Relaxed point defects in CuLiP2N4 (I-4)

Each is one defect in a periodic cell, named by the atoms that it adds and removes. Nearby atoms may have rearranged, and its site needn't be the most stable one. Unless it was free, the lattice is the bulk crystal's, which may come from another functional.

One interstitial N atom (Cu12Li12N49P24, charge -2, atomic moments summing to 0.9 μB), loosely relaxed in r2SCAN:
97
Lattice="4.4629 -4.4629 7.5512 -4.4629 4.4629 7.5512 -4.4629 -8.9257 0" pbc="T T T"
N -0.973 -3.365 0.995
P -2.116 -4.312 1.83
Li -4.433 -6.661 1.895
Li 0.033 -2.201 1.985
N -3.335 -9.674 2.846
N -3.339 -5.2 2.813
N -1.114 0.756 2.83
N -1.285 -3.78 3.24
P -4.431 -4.464 3.734
P -4.459 -8.912 3.768
Cu -2.209 -6.64 3.756
Cu 2.22 -2.246 3.795
Cu -2.267 -2.136 3.771
P -0.012 -4.464 3.876
N -3.702 -7.802 4.701
N -5.204 -5.561 4.705
N -3.746 -3.34 4.724
N -0.723 -1.097 4.731
N -0.668 -5.65 4.783
N 0.794 -3.36 4.807
Li -2.185 -4.451 5.514
Li -2.231 -8.916 5.64
P -4.444 -6.674 5.627
Li -6.694 -4.469 5.644
P -4.489 -2.243 5.65
Li -2.221 0.019 5.629
P 0.07 -6.744 5.733
P 0.014 -2.219 5.682
Li 2.246 -4.547 5.769
N -1.138 -11.889 6.617
N -1.142 -7.474 6.593
N -5.559 -7.423 6.564
N -3.332 -5.932 6.58
N -5.613 -2.978 6.59
N -1.125 -2.962 6.607
N -3.361 -1.476 6.604
N 1.116 -1.451 6.621
N -3.36 2.937 6.58
N 1.164 -6.027 6.667
Cu -4.472 -8.904 7.539
P -6.675 -6.694 7.521
P -2.225 -6.693 7.522
Cu 0.056 -4.522 7.519
Cu -4.459 -4.447 7.523
Cu -4.455 -0.056 7.479
Cu -4.468 4.421 7.55
P -2.244 -11.136 7.566
Cu -0.052 -8.951 7.566
P -6.714 -2.245 7.581
P -2.234 -2.227 7.555
P 2.37 -6.884 7.684
N -1.495 -10.036 8.512
N -2.983 -7.787 8.488
N 1.227 -7.809 8.544
N -5.941 -5.562 8.462
N -1.501 -5.569 8.473
N 2.952 -5.484 8.452
N -7.478 -3.396 8.473
N -2.994 -3.334 8.492
N 1.448 -3.283 8.523
N -1.485 -1.129 8.514
N -2.843 1.12 8.47
N -5.972 -1.23 8.558
P -2.225 -8.897 9.437
Li -4.474 -6.687 9.404
Li -0.051 -6.671 9.436
P -6.7 -4.47 9.428
P -2.247 -4.466 9.423
P 2.225 -4.443 9.407
P -2.215 0.022 9.45
Li -4.479 -2.214 9.486
Li -0.011 -2.213 9.47
N -3.349 -9.638 10.37
N -1.133 -8.159 10.4
N -3.37 -5.218 10.357
N 1.1 -5.197 10.351
N -5.583 -3.729 10.377
N -1.135 -3.719 10.37
N -3.374 -0.686 10.38
N -1.093 0.772 10.384
Cu -2.207 -11.125 11.307
P -4.446 -8.893 11.322
Cu -2.242 -6.677 11.319
P -4.473 -4.47 11.325
P -0.003 -4.458 11.299
Cu -2.26 -2.21 11.311
N 0.774 -3.334 12.196
N -0.722 -1.079 12.23
N -3.711 -7.792 12.285
N -5.217 -5.586 12.268
N -0.745 -5.565 12.259
N -3.708 -3.401 12.275
P -0.018 -2.247 13.146
P -4.475 -6.688 13.235
Li -2.265 -4.509 13.164
N -1.223 -2.997 13.853
N -3.36 -5.955 14.178

One interstitial P atom (Cu12Li12N48P25, charge +3), loosely relaxed in r2SCAN:
97
Lattice="4.4629 -4.4629 7.5512 -4.4629 4.4629 7.5512 -4.4629 -8.9257 0" pbc="T T T"
Cu -4.438 -8.894 0.016
P -2.094 -4.43 1.902
Li 0.04 -2.204 1.858
Li -3.998 -7.046 2.389
N -3.353 -9.662 2.824
N -1.018 -3.67 2.826
N -1.127 0.755 2.829
N -3.151 -5.19 2.952
Cu -2.241 -2.224 3.741
Cu -2.245 -11.134 3.784
P -4.357 -4.509 3.823
P 0.05 -4.452 3.782
P -0.027 -0.029 3.776
Cu -2.235 2.203 3.777
Cu -2.119 -6.719 3.85
N -3.734 -7.805 4.686
N -5.198 -5.57 4.696
N -0.73 -5.535 4.739
N -3.724 -3.317 4.679
N 0.766 -3.348 4.737
N -0.792 -1.128 4.693
Li -2.233 -4.45 5.649
P -0.069 -2.256 5.623
Li -2.286 -8.916 5.66
P -4.47 -6.701 5.662
P -0.013 -6.623 5.697
Li -6.701 -4.468 5.675
Li 2.211 -4.472 5.697
P -4.46 -2.218 5.657
Li -2.249 0.007 5.652
N -5.588 -7.438 6.588
N -1.141 -7.404 6.645
N -3.347 -5.928 6.582
N -5.558 -2.988 6.594
N -1.161 -3 6.588
N -3.347 -1.475 6.59
N 1.028 -1.493 6.559
N -3.339 2.984 6.611
N -1.119 -11.859 6.656
N 1.117 -5.927 6.656
Cu 0.35 -8.703 7.076
P 2.081 -2.31 7.459
P -6.649 -2.242 7.545
P -2.248 -2.231 7.546
Cu -4.44 0.004 7.536
Cu -0.058 0.012 7.531
P 2.275 -6.66 7.562
P -2.27 -6.637 7.575
Cu -4.46 -4.463 7.552
Cu -0.062 -4.472 7.552
P -2.229 2.229 7.553
N -1.862 -10.004 8.42
N 1.561 -7.777 8.539
N -3.098 -7.704 8.537
N -5.929 -5.592 8.5
N -1.514 -5.574 8.546
N 3.011 -5.544 8.488
N -7.391 -3.354 8.481
N 1.427 -3.377 8.472
N -2.999 -3.334 8.5
N -5.921 -1.112 8.484
N -1.485 -1.124 8.492
N -2.975 1.115 8.492
P -0.298 -9.728 8.812
P -2.505 -8.876 9.434
Li 0.032 -6.652 9.415
P -6.667 -4.479 9.439
P 2.229 -4.456 9.429
Li -4.452 -2.235 9.439
P -2.238 -0.006 9.432
Li -4.534 -6.636 9.517
P -2.261 -4.43 9.464
Li -0.048 -2.243 9.454
N -0.897 -8.557 10.006
N -3.371 -5.175 10.42
N 1.109 -5.197 10.36
N -5.576 -3.703 10.405
N -1.137 -3.695 10.404
N -3.334 -0.77 10.393
N -1.146 0.752 10.403
N -3.408 -9.652 10.476
P 0.003 -4.45 11.304
P -4.484 -4.444 11.36
Cu -2.263 -2.237 11.365
P -0.089 0.014 11.387
Cu -2.344 -6.568 11.519
N -0.743 -5.608 12.211
N -3.739 -7.805 12.282
N -5.236 -5.557 12.306
N 0.734 -3.343 12.267
N -0.792 -1.102 12.327
N -3.733 -3.357 12.376
Li -2.091 -4.421 13.127
P -4.484 -6.682 13.221
P 0.004 -2.227 13.227
N -3.271 -5.96 14.075
N -1.11 -2.975 14.168

One interstitial P atom (Cu12Li12N48P25, charge +2, atomic moments summing to 0.7 μB), loosely relaxed in r2SCAN:
97
Lattice="4.4629 -4.4629 7.5512 -4.4629 4.4629 7.5512 -4.4629 -8.9257 0" pbc="T T T"
Cu -4.436 -8.877 0.014
P -2.104 -4.417 1.902
Li 0.038 -2.207 1.852
Li -3.987 -7.125 2.432
N -3.354 -9.667 2.821
N -1.009 -3.672 2.826
N -1.139 0.724 2.859
N -3.153 -5.162 2.952
Cu -2.251 -2.232 3.739
Cu -2.244 -11.134 3.788
P -4.375 -4.502 3.821
P 0.049 -4.465 3.78
P -0.032 -0.052 3.786
Cu -2.122 -6.722 3.852
N -3.733 -7.82 4.689
N -5.194 -5.576 4.702
N -0.726 -5.544 4.743
N 0.767 -3.36 4.735
N -3.738 -3.309 4.679
N -0.8 -1.15 4.694
Li -2.237 -4.457 5.627
P -0.077 -2.278 5.623
Li -2.25 0.008 5.64
Li -2.268 -8.92 5.697
P -4.463 -6.705 5.66
P -0.002 -6.646 5.697
Li -6.701 -4.461 5.67
Li 2.218 -4.467 5.699
P -4.468 -2.212 5.657
N -1.13 -11.843 6.649
N -5.584 -7.442 6.584
N -3.339 -5.928 6.57
N 1.129 -5.929 6.644
N -5.557 -2.985 6.596
N -1.174 -3.014 6.583
N -3.347 -1.472 6.586
N 1.003 -1.503 6.551
N -3.329 2.985 6.6
N -1.125 -7.41 6.659
Cu 0.352 -8.729 7.253
P -6.689 -6.698 7.545
Cu -4.459 -4.468 7.545
P 2.076 -2.282 7.463
P -6.655 -2.236 7.544
P -2.253 -2.234 7.542
Cu -4.445 0.004 7.53
Cu -0.056 0.013 7.521
P -2.26 -6.633 7.571
P 2.285 -6.649 7.561
Cu -0.046 -4.47 7.554
N -1.885 -9.928 8.336
N 1.585 -7.747 8.545
N -5.926 -5.6 8.497
N -1.506 -5.562 8.536
N 3.023 -5.526 8.479
N -7.385 -3.361 8.478
N 1.44 -3.36 8.485
N -3.004 -3.329 8.5
N -5.925 -1.108 8.487
N -1.487 -1.125 8.484
N -2.974 1.114 8.483
N -3.105 -7.665 8.554
P -0.312 -9.889 8.929
P -2.495 -8.865 9.408
Li 0.029 -6.679 9.4
P -6.665 -4.485 9.434
P 2.231 -4.456 9.429
Li -4.459 -2.233 9.441
P -2.24 -0.008 9.426
Li -4.533 -6.627 9.525
P -2.26 -4.427 9.458
Li -0.043 -2.237 9.451
N -0.915 -8.572 10.034
N -3.37 -5.17 10.412
N 1.099 -5.202 10.352
N -5.578 -3.708 10.396
N -1.134 -3.692 10.393
N -3.335 -0.771 10.381
N -1.15 0.755 10.396
N -3.413 -9.641 10.452
P 0.001 -4.446 11.298
Cu -2.244 -2.23 11.35
Cu 2.235 -2.24 11.297
P -4.478 -4.434 11.357
P -0.083 0.021 11.376
Cu -2.346 -6.551 11.527
N -0.748 -5.592 12.219
N -3.742 -7.796 12.276
N -5.233 -5.546 12.3
N -3.728 -3.339 12.334
N 0.736 -3.337 12.255
N -0.782 -1.096 12.32
P -4.485 -6.668 13.224
Li -2.135 -4.409 13.153
P 0.009 -2.223 13.219
N -3.27 -5.959 14.073
N -1.1 -2.967 14.164

N in place of one Li atom (Cu12Li11N49P24, charge -2), loosely relaxed in r2SCAN:
96
Lattice="4.4629 -4.4629 7.5512 -4.4629 4.4629 7.5512 -4.4629 -8.9257 0" pbc="T T T"
Cu -4.646 -8.33 0.579
P -2.205 -4.464 1.882
Li 0.029 -2.121 1.852
N -4.851 -8.068 2.55
N -3.028 -9.769 2.846
N -1.061 -3.704 2.799
N -3.276 -5.184 2.85
N -1.754 0.812 3.053
P -4.145 -8.922 3.684
Cu -2.203 -6.72 3.718
P -4.436 -4.488 3.732
P 0.032 -4.468 3.745
Cu -2.216 -2.165 3.733
N -0.602 -1.105 4.538
N -3.725 -3.304 4.65
N -5.149 -5.604 4.698
N -0.712 -5.591 4.686
N 0.792 -3.385 4.707
N -3.529 -7.87 4.809
Li -2.119 0.125 5.221
P -4.383 -6.737 5.613
Li -2.235 -4.449 5.561
P -4.463 -2.2 5.612
P 0.033 -2.203 5.566
Li -2.141 -8.955 5.749
P 0.015 -6.695 5.665
Li -6.676 -4.472 5.714
Li 2.234 -4.458 5.73
N -5.538 -7.483 6.518
N -1.14 -2.925 6.478
N 1.115 -1.471 6.543
N -3.329 -1.435 6.527
N -1.136 -11.895 6.622
N -1.089 -7.438 6.623
N -3.306 -5.94 6.567
N 1.102 -5.94 6.619
N -5.525 -2.966 6.572
N -3.292 2.947 6.596
Cu -0.111 -4.451 7.45
Cu -4.449 -8.931 7.496
P -6.629 -6.722 7.489
P -2.224 -6.685 7.531
Cu -4.406 -4.452 7.469
P -2.224 -2.191 7.464
P 2.174 -2.239 7.545
Cu -4.427 0.023 7.542
Cu -0.003 -9.008 7.625
P 2.195 -6.653 7.612
P -6.626 -2.256 7.56
N -5.79 -5.658 8.424
N -7.206 -3.445 8.438
N -2.968 -3.315 8.419
N 1.303 -3.345 8.38
N -1.576 -10.036 8.461
N -2.982 -7.78 8.484
N 1.469 -7.827 8.5
N -1.5 -5.554 8.469
N -5.9 -1.103 8.479
N -1.467 -1.117 8.451
N -2.927 1.124 8.467
N 2.815 -5.536 8.599
P -2.257 -8.934 9.417
Li -0.084 -6.745 9.401
P -6.489 -4.521 9.381
P -2.255 -4.43 9.394
Li -4.419 -2.216 9.402
Li -0.038 -2.204 9.445
P -2.205 0 9.403
Li -4.423 -6.726 9.451
P 1.93 -4.442 9.458
N 0.82 -5.256 10.337
N -3.325 -0.752 10.341
N -3.404 -9.634 10.363
N -1.123 -8.212 10.364
N -3.321 -5.22 10.366
N -5.435 -3.711 10.354
N -1.208 -3.648 10.38
N -1.104 0.735 10.376
Cu -2.232 -6.729 11.318
P -4.393 -4.468 11.348
P -0.149 -4.435 11.346
Cu -2.243 -2.178 11.342
Cu -2.338 -10.934 11.38
Cu -6.581 -6.771 11.363
P -0.012 0.011 11.356
N -3.707 -7.818 12.3
N -5.141 -5.565 12.307
N -0.853 -5.552 12.308
N -3.667 -3.359 12.312
N 0.598 -3.354 12.3
N -0.764 -1.074 12.325
P -4.441 -6.704 13.26
P -0.01 -2.204 13.269
Li -2.235 -4.438 13.355
N -3.316 -5.983 14.203
N -1.121 -2.905 14.25

N in place of one Li atom (Cu12Li11N49P24, charge -1, atomic moments summing to 0.8 μB), loosely relaxed in r2SCAN:
96
Lattice="4.4629 -4.4629 7.5512 -4.4629 4.4629 7.5512 -4.4629 -8.9257 0" pbc="T T T"
Cu -4.65 -8.502 0.583
P -2.205 -4.457 1.885
Li 0.034 -2.166 1.868
N -4.869 -8.063 2.562
N -3.057 -9.762 2.841
N -3.284 -5.179 2.844
N -1.064 -3.698 2.805
N -1.727 0.761 3.026
P -4.125 -8.929 3.736
Cu -2.193 -6.701 3.708
P -4.437 -4.479 3.732
P 0.033 -4.465 3.747
Cu -2.223 -2.168 3.731
N -0.602 -1.095 4.554
N -5.156 -5.607 4.691
N -0.714 -5.585 4.689
N 0.791 -3.377 4.705
N -3.729 -3.305 4.659
N -3.525 -7.845 4.804
Li -2.14 0.071 5.306
P -4.386 -6.721 5.627
Li -2.234 -4.444 5.568
P -4.465 -2.197 5.619
P 0.036 -2.206 5.576
P 0.013 -6.694 5.661
Li -6.672 -4.453 5.721
Li 2.236 -4.453 5.71
Li -2.127 -8.941 5.754
N -5.536 -7.481 6.521
N -1.135 -2.923 6.484
N 1.123 -1.457 6.537
N -3.325 -1.432 6.528
N -1.132 -11.898 6.635
N -1.089 -7.432 6.627
N -3.308 -5.931 6.574
N 1.109 -5.937 6.609
N -5.532 -2.958 6.579
N -3.287 2.949 6.583
Cu -0.106 -4.453 7.448
Cu -4.447 -8.926 7.506
P -6.631 -6.721 7.49
P -2.224 -6.681 7.537
Cu -4.413 -4.445 7.475
P -2.222 -2.191 7.47
P 2.176 -2.219 7.536
Cu -4.429 0.016 7.544
Cu -0.001 -8.992 7.621
P 2.204 -6.658 7.585
P -6.64 -2.247 7.559
N -5.803 -5.65 8.425
N -7.243 -3.442 8.433
N -2.968 -3.312 8.422
N 1.298 -3.321 8.38
N -1.465 -1.112 8.45
N -1.569 -10.04 8.472
N -2.982 -7.782 8.487
N 1.484 -7.805 8.503
N -1.498 -5.551 8.471
N -5.91 -1.102 8.482
N -2.929 1.127 8.467
N 2.841 -5.505 8.559
P -2.255 -8.93 9.421
Li -0.086 -6.75 9.394
Li -4.425 -6.719 9.448
P -6.5 -4.512 9.376
P -2.258 -4.429 9.395
P 1.902 -4.445 9.412
Li -4.419 -2.211 9.403
Li -0.054 -2.189 9.442
P -2.203 0.002 9.404
N 0.834 -5.258 10.325
N -3.323 -0.747 10.344
N -3.383 -9.648 10.382
N -1.125 -8.206 10.368
N -3.326 -5.216 10.365
N -5.451 -3.709 10.352
N -1.201 -3.651 10.375
N -1.095 0.736 10.373
Cu -2.237 -6.72 11.319
P -4.402 -4.467 11.344
P -0.144 -4.437 11.338
Cu -2.243 -2.182 11.339
Cu -2.315 -11.015 11.393
P -4.471 -8.915 11.354
Cu -6.583 -6.765 11.355
N -3.711 -7.817 12.304
N -5.152 -5.566 12.304
N -0.843 -5.545 12.305
N -3.674 -3.358 12.305
N 0.632 -3.345 12.272
N -0.758 -1.078 12.318
P -4.447 -6.7 13.26
Li -2.243 -4.443 13.341
P -0.002 -2.204 13.255
N -3.328 -5.976 14.205
N -1.108 -2.911 14.235

N in place of one Cu atom (Cu11Li12N49P24, charge -2), loosely relaxed in r2SCAN:
96
Lattice="4.4629 -4.4629 7.5512 -4.4629 4.4629 7.5512 -4.4629 -8.9257 0" pbc="T T T"
Li -4.538 -6.954 1.458
Li -0.006 -2.179 1.815
P -2.22 -4.472 1.868
N -3.347 -9.671 2.811
N -3.337 -5.235 2.799
N -1.13 -3.705 2.826
N -1.122 0.753 2.783
P -4.457 -4.497 3.734
Cu -2.261 -2.226 3.741
P -0.014 0.008 3.726
Cu -2.177 -11.119 3.834
Cu -2.229 -6.719 3.763
P -0.028 -4.448 3.774
N -3.728 -7.826 4.701
N -5.208 -5.581 4.71
N -0.752 -5.585 4.717
N -3.711 -3.367 4.68
N 0.677 -3.32 4.706
N -0.8 -1.093 4.667
P -4.466 -6.708 5.645
Li -2.252 -4.479 5.636
Li 2.142 -4.545 5.564
P -4.437 -2.246 5.639
P -0.089 -2.211 5.631
Li -2.237 0.024 5.65
Li -2.225 -8.975 5.651
P -0.003 -6.706 5.668
Li -6.738 -4.461 5.758
N 2.898 -2.974 6.347
N -5.564 -7.448 6.609
N -1.13 -7.448 6.606
N -3.34 -5.956 6.584
N 1.096 -5.953 6.616
N -5.502 -2.996 6.613
N -1.181 -2.991 6.584
N -3.332 -1.479 6.592
N 0.938 -1.423 6.624
N -3.302 2.93 6.613
N -0.262 -12.284 7.181
Cu 0.01 -9.017 7.526
P -2.24 -6.697 7.546
Cu -0.027 -4.457 7.543
P 2.06 -2.222 7.501
P -6.684 -6.694 7.558
P 2.225 -6.687 7.562
Cu -4.441 -4.493 7.554
P -6.578 -2.217 7.584
P -2.256 -2.236 7.563
Cu -4.429 0.031 7.55
Cu -0.057 0.041 7.573
N -1.567 -10.051 8.405
N -2.994 -7.79 8.502
N 1.475 -7.845 8.465
N -5.907 -5.612 8.52
N -1.498 -5.578 8.492
N 2.91 -5.612 8.521
N -2.993 -3.347 8.521
N 1.408 -3.331 8.52
N -5.838 -1.082 8.519
N -1.507 -1.138 8.526
N -2.959 1.115 8.514
N -7.214 -3.287 8.578
P -2.247 -8.946 9.406
Li 0.009 -6.705 9.419
P 2.216 -4.464 9.4
Li -4.456 -6.704 9.504
P -6.637 -4.468 9.461
P -2.242 -4.473 9.46
Li -4.464 -2.27 9.538
Li -0.031 -2.226 9.49
P -2.231 0.001 9.468
N -1.1 -8.217 10.332
N -3.358 -9.677 10.365
N -3.321 -5.234 10.419
N 1.097 -5.193 10.374
N -1.124 -3.717 10.395
N -3.356 -0.736 10.412
N -1.115 0.733 10.415
N -5.536 -3.795 10.481
Cu -2.226 -11.159 11.307
Cu -2.204 -6.733 11.333
P 0.004 -4.455 11.329
P -4.437 -8.918 11.359
P -4.426 -4.538 11.427
Cu -2.225 -2.229 11.359
N -3.669 -7.826 12.257
N -0.725 -5.586 12.262
N -3.685 -3.353 12.306
N 0.742 -3.344 12.274
N -0.728 -1.117 12.285
N -5.119 -5.627 12.399
Li -2.179 -4.455 13.219
P 0.024 -2.211 13.252
P -4.383 -6.853 13.447
N -3.163 -5.907 14.144
N -1.116 -2.963 14.164

N in place of one Cu atom (Cu11Li12N49P24, charge -1, atomic moments summing to 0.7 μB), loosely relaxed in r2SCAN:
96
Lattice="4.4629 -4.4629 7.5512 -4.4629 4.4629 7.5512 -4.4629 -8.9257 0" pbc="T T T"
Li -4.495 -6.898 1.595
Li -0.007 -2.184 1.811
P -2.225 -4.465 1.876
N -3.347 -9.676 2.812
N -3.347 -5.232 2.802
N -1.122 -3.708 2.831
N -1.121 0.748 2.791
P -4.457 -4.491 3.749
P -0.009 0.003 3.734
Cu -2.2 -11.134 3.802
Cu -2.229 -6.711 3.767
P -0.016 -4.457 3.77
Cu -2.258 -2.231 3.752
Cu -2.226 2.222 3.77
N -3.727 -7.826 4.701
N -5.208 -5.583 4.714
N -0.744 -5.587 4.714
N -3.718 -3.363 4.694
N 0.712 -3.332 4.716
N -0.786 -1.102 4.675
Li -2.212 -8.957 5.62
P -4.465 -6.71 5.65
Li -2.247 -4.48 5.638
Li 2.162 -4.522 5.598
P -4.452 -2.24 5.646
P -0.071 -2.219 5.628
Li -2.24 0.019 5.649
P 0 -6.71 5.662
Li -6.712 -4.481 5.727
N -1.412 -11.828 6.459
N -5.57 -7.45 6.606
N -1.13 -7.455 6.598
N -3.341 -5.958 6.587
N 1.1 -5.952 6.609
N -5.542 -2.985 6.604
N -1.161 -2.986 6.584
N -3.339 -1.483 6.593
N 0.988 -1.434 6.609
N -3.314 2.945 6.615
N -0.254 -12.396 7.15
Cu -0.005 -8.96 7.533
P -2.237 -6.699 7.542
Cu -4.449 -4.484 7.55
Cu -0.026 -4.465 7.531
P -6.689 -6.693 7.553
P 2.222 -6.688 7.561
P -6.609 -2.232 7.596
P -2.251 -2.236 7.553
P 2.047 -2.184 7.568
Cu -4.432 0.026 7.551
Cu -0.045 0.037 7.57
N -1.55 -10.049 8.448
N -2.987 -7.797 8.502
N 1.472 -7.832 8.479
N -5.914 -5.608 8.514
N -1.49 -5.582 8.486
N 2.909 -5.604 8.513
N -2.988 -3.349 8.506
N 1.419 -3.341 8.512
N -5.873 -1.075 8.496
N -1.499 -1.137 8.512
N -2.962 1.114 8.508
N -7.24 -3.292 8.592
P -2.247 -8.93 9.431
Li 0.006 -6.7 9.43
P -2.234 -4.471 9.445
P 2.217 -4.476 9.418
Li -4.459 -6.702 9.48
P -6.641 -4.473 9.462
Li -4.468 -2.263 9.505
Li -0.045 -2.235 9.492
P -2.232 -0.005 9.453
N -3.359 -9.688 10.365
N -1.107 -8.205 10.355
N -3.319 -5.233 10.396
N 1.094 -5.198 10.384
N -1.122 -3.715 10.387
N -3.352 -0.744 10.4
N -1.113 0.729 10.4
N -5.537 -3.782 10.464
Cu -2.201 -6.715 11.32
P -0.004 -4.454 11.332
P 0.013 -0.012 11.335
P -4.421 -4.524 11.387
Cu -2.227 -2.234 11.351
N -3.67 -7.843 12.237
N -5.126 -5.638 12.328
N -0.742 -5.577 12.272
N -3.688 -3.367 12.303
N 0.735 -3.341 12.274
N -0.735 -1.108 12.295
P -4.385 -6.827 13.326
Li -2.209 -4.465 13.254
P 0.018 -2.217 13.255
N -3.28 -5.947 14.196
N -1.121 -2.967 14.167

Li in place of one N atom (Cu12Li13N47P24, charge +2), loosely relaxed in r2SCAN:
96
Lattice="4.4629 -4.4629 7.5512 -4.4629 4.4629 7.5512 -4.4629 -8.9257 0" pbc="T T T"
P -2.194 -4.46 1.868
Li 0.013 -2.256 1.857
N -3.326 -9.724 2.841
N -3.318 -5.208 2.806
N -1.082 -3.72 2.809
N -1.095 0.692 2.799
Li -4.577 -6.645 3.012
Cu -2.159 -6.71 3.666
P 0.026 -4.476 3.755
P -4.425 -4.418 3.765
Cu 2.233 -2.254 3.794
Cu -2.194 -2.244 3.753
P 0.003 -0.059 3.774
N -3.722 -7.807 4.657
N -5.169 -5.592 4.657
N -0.73 -5.587 4.694
N 0.771 -3.362 4.708
N -3.659 -3.347 4.709
N -0.737 -1.141 4.727
Li -2.224 -8.929 5.641
P 0.012 -6.704 5.642
Li -6.667 -4.488 5.622
Li 2.218 -4.495 5.641
P -4.405 -2.228 5.643
P -4.443 -6.702 5.654
Li -2.195 -4.478 5.661
P 0.015 -2.261 5.665
Li -2.211 -0.014 5.66
N -5.568 -7.441 6.58
N -1.116 -7.45 6.575
N -3.327 -5.957 6.583
N 1.129 -5.965 6.59
N -5.524 -3.017 6.563
N -1.097 -2.999 6.605
N -3.314 -1.489 6.609
N 1.148 -1.506 6.591
N -3.332 2.971 6.595
N -1.049 -11.915 6.691
Cu -4.444 -8.929 7.542
Cu -0.005 -8.88 7.521
P -6.675 -6.704 7.538
P -2.217 -6.703 7.537
P 2.233 -6.719 7.53
Cu 0.01 -4.487 7.538
P -6.57 -2.244 7.519
Cu -4.42 0.003 7.535
Cu -4.453 -4.483 7.558
P -2.202 -2.245 7.552
P 2.214 -2.239 7.573
Li 0.125 -11.241 8.367
N -1.469 -10.06 8.518
N -2.96 -7.821 8.479
N 1.5 -7.838 8.471
N -5.937 -5.566 8.459
N -1.471 -5.596 8.483
N 2.97 -5.613 8.486
N -2.959 -3.358 8.487
N 1.481 -3.361 8.499
N -5.882 -1.124 8.488
N -1.452 -1.126 8.488
N -2.945 1.116 8.491
P -2.215 -8.916 9.443
Li -4.44 -6.705 9.424
Li 0.014 -6.694 9.406
P -6.681 -4.464 9.437
P -2.217 -4.48 9.429
P 2.219 -4.497 9.423
Li -4.406 -2.253 9.45
Li -0.002 -2.242 9.447
P -2.2 -0.011 9.43
N -3.328 -9.669 10.384
N -1.085 -8.164 10.374
N -3.339 -5.231 10.371
N 1.119 -5.237 10.377
N -5.552 -3.726 10.381
N -1.103 -3.735 10.379
N -3.322 -0.755 10.367
N -1.093 0.746 10.383
P -4.449 -8.933 11.322
Cu -2.22 -6.698 11.341
P -4.435 -4.483 11.325
P 0.005 -4.485 11.315
Cu 2.131 -2.26 11.333
Cu -2.215 -2.244 11.315
N -3.695 -7.827 12.278
N -5.194 -5.596 12.279
N -0.729 -5.594 12.271
N -3.697 -3.368 12.266
N 0.756 -3.382 12.274
N -0.733 -1.122 12.272
P -4.435 -6.713 13.207
Li -2.204 -4.472 13.206
P 0.006 -2.258 13.197
N -3.339 -5.979 14.208
N -1.103 -3.002 14.152
Cu -0.101 -0.146 14.931

Li in place of one N atom (Cu12Li13N47P24, charge -2), loosely relaxed in r2SCAN:
96
Lattice="4.4629 -4.4629 7.5512 -4.4629 4.4629 7.5512 -4.4629 -8.9257 0" pbc="T T T"
Cu -0.059 0.039 0.108
P -2.958 -8.851 1.665
Li -4.36 -6.837 1.844
P -2.172 -4.481 1.872
Li -0.024 -2.246 1.889
N -3.302 -5.244 2.803
N -1.097 -3.728 2.863
N -1.14 0.691 2.921
N 0.963 -0.962 2.978
Cu -2.349 -6.904 3.57
Cu -2.184 -11.111 3.808
P -4.366 -4.504 3.773
P 0.007 -4.47 3.828
Cu -2.19 -2.234 3.799
Cu -2.207 2.171 3.779
P -0.039 -0.103 3.871
N -5.137 -5.606 4.717
N -3.642 -3.375 4.709
N -3.747 -7.877 4.79
N -0.71 -5.566 4.779
N 0.747 -3.35 4.778
N -0.825 -1.13 4.882
Li -2.197 -8.913 5.6
P -4.409 -2.248 5.639
P -4.441 -6.725 5.703
P 0.033 -6.693 5.698
Li -2.197 -4.501 5.706
Li 2.225 -4.445 5.704
P -0.001 -2.255 5.732
Li -2.257 0.023 5.73
N -5.548 -2.964 6.524
N -3.347 2.931 6.509
N -1.093 -11.884 6.629
N -1.107 -7.435 6.64
N -3.341 -5.955 6.647
N -3.313 -1.501 6.609
N -5.579 -7.422 6.655
N 1.113 -5.918 6.671
N -1.1 -3.01 6.685
N 1.126 -1.492 6.662
Li -6.789 -4.393 6.824
P -6.714 -2.241 7.545
Cu -4.434 0.02 7.545
P -2.208 -11.157 7.583
Cu 0.021 -8.955 7.566
Cu -4.451 -8.908 7.602
P -2.219 -6.695 7.576
P 2.217 -6.701 7.573
Cu 0.017 -4.464 7.606
P -2.226 -2.239 7.584
P -2.271 2.26 7.552
Cu -4.493 -4.429 7.702
N -6.14 -5.427 8.432
N -5.884 -1.055 8.431
N -1.463 -10.048 8.543
N -2.96 -7.801 8.542
N 1.491 -7.815 8.525
N -1.482 -5.583 8.526
N 2.941 -5.609 8.527
N -2.967 -3.342 8.523
N 1.519 -3.337 8.544
N -1.49 -1.107 8.52
N -2.994 1.124 8.491
Li -4.492 -2.226 9.441
P -2.253 0.019 9.448
P -2.214 -8.922 9.463
Li 0.008 -6.711 9.453
Li -4.595 -6.486 9.487
P -2.237 -4.465 9.472
P 2.241 -4.485 9.474
Li 0.007 -2.218 9.462
N 1.104 -5.234 10.384
N -1.092 -3.705 10.378
N -3.339 -0.727 10.412
N -1.121 0.778 10.368
N -3.327 -9.643 10.452
N -1.1 -8.213 10.459
N -3.3 -5.199 10.451
N -5.357 -3.529 10.473
Cu -2.214 -6.621 11.317
P 0.004 -4.469 11.313
P -0.045 0.038 11.335
P -4.434 -4.344 11.36
Cu -2.264 -2.242 11.359
Li -2.179 -8.885 12.216
N -3.745 -7.793 12.281
N -0.696 -5.586 12.264
N -5.191 -5.537 12.282
N 0.726 -3.351 12.252
N -0.776 -1.096 12.259
N -3.595 -3.363 12.446
P -4.448 -6.624 13.22
Li -2.167 -4.464 13.241
P -0.031 -2.234 13.186
N -3.298 -5.849 14.066
N -1.126 -2.96 14.16
